Relaxed structures: Fm-3m BaSe(100) on Pa-3 MgTe2(100)

5 cells of BaSe(100) on 2 of MgTe2(100), with [031] along [011]; the film is strained by −4.7% and −4.7% in the plane and +1.5% along its normal. The learned potential PET-MAD placed the film on the substrate, for up to three pairs of terminations. DFT then relaxed up to 6 Å on each side of the interface, with the rest of the substrate held and the rest of the film rigid, and the same atoms of each slab alone.

The interface (30 Ba, 28 Mg, 30 Se and 56 Te atoms), relaxed in r2SCAN+rVV10:
144
Lattice="7.0431 7.0431 0 -7.0431 7.0431 0 0 0 56" pbc="T T F"
Te -0.823 2.591 6.609
Te -2.69 6.107 6.612
Te 4.353 6.107 6.612
Te -0.823 9.634 6.609
Mg -3.384 3.488 7.685
Mg -0.136 7.017 7.689
Mg 6.907 7.017 7.689
Mg -3.384 10.531 7.685
Te 0.804 4.244 8.138
Te -4.318 7.76 8.14
Te 2.725 7.76 8.14
Te 0.804 11.287 8.138
Te -0.826 0.832 10.277
Te -2.698 4.352 10.273
Te 4.345 4.352 10.273
Te -0.826 7.875 10.277
Mg 0.043 3.551 10.958
Mg -3.567 7.072 10.96
Mg 3.476 7.072 10.96
Mg 0.043 10.594 10.958
Te 2.724 2.724 11.798
Te -6.246 6.246 11.798
Te 0.797 6.246 11.798
Te 2.724 9.767 11.798
Te -0.798 2.724 13.725
Te -2.724 6.246 13.725
Te 4.319 6.246 13.725
Te -0.797 9.767 13.725
Mg 0 0 14.522
Mg -3.521 3.522 14.522
Mg 3.522 3.522 14.522
Mg 0 7.043 14.522
Te 0.797 4.319 15.32
Te -4.319 7.841 15.32
Te 2.724 7.841 15.32
Te 0.797 11.362 15.32
Te -0.797 0.798 17.246
Te -2.724 4.319 17.246
Te 4.319 4.319 17.246
Te -0.797 7.841 17.246
Mg 0 3.522 18.044
Mg -3.521 7.043 18.044
Mg 3.521 7.043 18.044
Mg 0 10.565 18.044
Te 2.724 2.724 18.841
Te -6.246 6.246 18.841
Te 0.797 6.246 18.841
Te 2.724 9.767 18.841
Te -0.798 2.724 20.768
Te -2.724 6.246 20.768
Te 4.319 6.246 20.768
Te -0.797 9.767 20.768
Mg 0 0 21.565
Mg -3.521 3.522 21.565
Mg 3.522 3.522 21.565
Mg 0 7.043 21.565
Te 0.797 4.319 22.363
Te -4.319 7.841 22.363
Te 2.724 7.841 22.363
Te 0.797 11.362 22.363
Te -0.797 0.798 24.289
Te -2.724 4.319 24.289
Te 4.319 4.319 24.289
Te -0.797 7.841 24.289
Mg -3.472 7.031 25.103
Mg -0.035 10.545 25.125
Mg -0.056 3.493 25.155
Mg 3.564 7.019 25.162
Te 2.694 2.694 25.81
Te -6.206 6.241 25.841
Te 0.805 6.226 25.848
Te 2.708 9.768 25.869
Te -2.733 6.312 27.933
Te -0.741 9.954 27.916
Te 4.401 6.388 28.02
Te -0.804 2.754 28.101
Mg 3.496 3.609 28.363
Mg 0.056 7.223 28.374
Mg -6.772 7.075 28.5
Mg 3.347 10.655 28.483
Te 0.918 4.583 29.27
Te 2.627 7.973 29.484
Te -4.183 8.089 29.524
Te 0.816 11.538 29.791
Ba 0.255 1.494 32.614
Se -5.36 5.662 32.611
Ba 1.684 5.687 32.615
Ba -2.547 7.086 32.577
Se 0.254 8.471 32.598
Se -1.186 4.271 32.737
Ba 3.098 9.842 32.664
Se -3.965 9.915 32.705
Ba -1.159 11.292 32.685
Se 4.558 7.055 32.805
Se 0.284 1.449 35.947
Ba -1.139 4.268 35.978
Ba -5.361 5.676 35.97
Se 1.681 5.675 35.978
Se -2.556 7.086 35.95
Ba 4.504 7.081 36.012
Ba 0.266 8.476 35.954
Ba -3.953 9.905 35.982
Se 3.075 9.898 35.975
Se -1.121 11.299 35.998
Ba 0.273 1.447 39.329
Se -1.136 4.264 39.329
Se -5.362 5.673 39.329
Ba 1.681 5.673 39.329
Ba -2.545 7.081 39.329
Se 4.499 7.081 39.329
Se 0.273 8.49 39.329
Se -3.953 9.899 39.329
Ba 3.09 9.899 39.329
Ba -1.136 11.307 39.329
Se 0.273 1.447 42.683
Ba -1.136 4.264 42.683
Ba -5.362 5.673 42.683
Se 1.681 5.673 42.683
Se -2.545 7.081 42.683
Ba 4.499 7.081 42.683
Ba 0.273 8.49 42.683
Ba -3.953 9.899 42.683
Se 3.09 9.899 42.683
Se -1.136 11.307 42.683
Ba 0.277 1.452 46.045
Se -1.13 4.271 46.046
Se -5.356 5.68 46.046
Ba 1.685 5.678 46.045
Ba -2.54 7.086 46.045
Se 4.505 7.088 46.046
Se 0.279 8.497 46.046
Se -3.947 9.906 46.046
Ba 3.094 9.904 46.045
Ba -1.132 11.312 46.045
Ba -1.129 4.269 49.345
Ba -5.355 5.677 49.345
Ba 4.505 7.086 49.345
Ba 0.279 8.494 49.345
Ba -3.947 9.903 49.345
Se 0.281 1.452 49.356
Se 1.689 5.678 49.356
Se -2.537 7.087 49.356
Se 3.098 9.904 49.356
Se -1.128 11.313 49.356

The strained slab of Fm-3m BaSe(100) alone (30 Ba and 30 Se atoms), relaxed in r2SCAN+rVV10:
60
Lattice="7.0431 7.0431 0 -7.0431 7.0431 0 0 0 30.24" pbc="T T F"
Ba 0.302 1.509 6.784
Se -1.105 4.327 6.771
Se -5.331 5.736 6.771
Ba 1.711 5.735 6.784
Ba -2.515 7.144 6.784
Se 4.529 7.144 6.771
Se 0.304 8.553 6.771
Se -3.922 9.962 6.771
Ba 3.119 9.961 6.784
Ba -1.106 11.369 6.784
Se 0.299 1.51 10.079
Ba -1.111 4.326 10.08
Ba -5.336 5.735 10.08
Se 1.708 5.736 10.079
Se -2.518 7.145 10.079
Ba 4.524 7.143 10.08
Ba 0.298 8.552 10.08
Ba -3.928 9.96 10.08
Se 3.116 9.962 10.079
Se -1.109 11.371 10.079
Ba 0.296 1.505 13.441
Se -1.113 4.322 13.441
Se -5.339 5.731 13.441
Ba 1.704 5.731 13.441
Ba -2.522 7.139 13.441
Se 4.521 7.139 13.441
Se 0.296 8.548 13.441
Se -3.93 9.956 13.441
Ba 3.113 9.956 13.441
Ba -1.113 11.365 13.441
Se 0.296 1.505 16.795
Ba -1.113 4.322 16.795
Ba -5.339 5.731 16.795
Se 1.704 5.731 16.795
Se -2.522 7.139 16.795
Ba 4.521 7.139 16.795
Ba 0.296 8.548 16.795
Ba -3.93 9.956 16.795
Se 3.113 9.956 16.795
Se -1.113 11.365 16.795
Ba 0.299 1.51 20.157
Se -1.107 4.329 20.158
Se -5.333 5.737 20.158
Ba 1.708 5.735 20.157
Ba -2.518 7.144 20.157
Se 4.528 7.146 20.158
Se 0.302 8.555 20.158
Se -3.924 9.963 20.158
Ba 3.117 9.961 20.157
Ba -1.109 11.37 20.157
Se 0.303 1.51 23.469
Ba -1.107 4.326 23.457
Ba -5.333 5.735 23.457
Se 1.712 5.736 23.469
Se -2.514 7.145 23.469
Ba 4.528 7.144 23.457
Ba 0.302 8.552 23.457
Ba -3.924 9.961 23.457
Se 3.121 9.962 23.469
Se -1.105 11.37 23.469
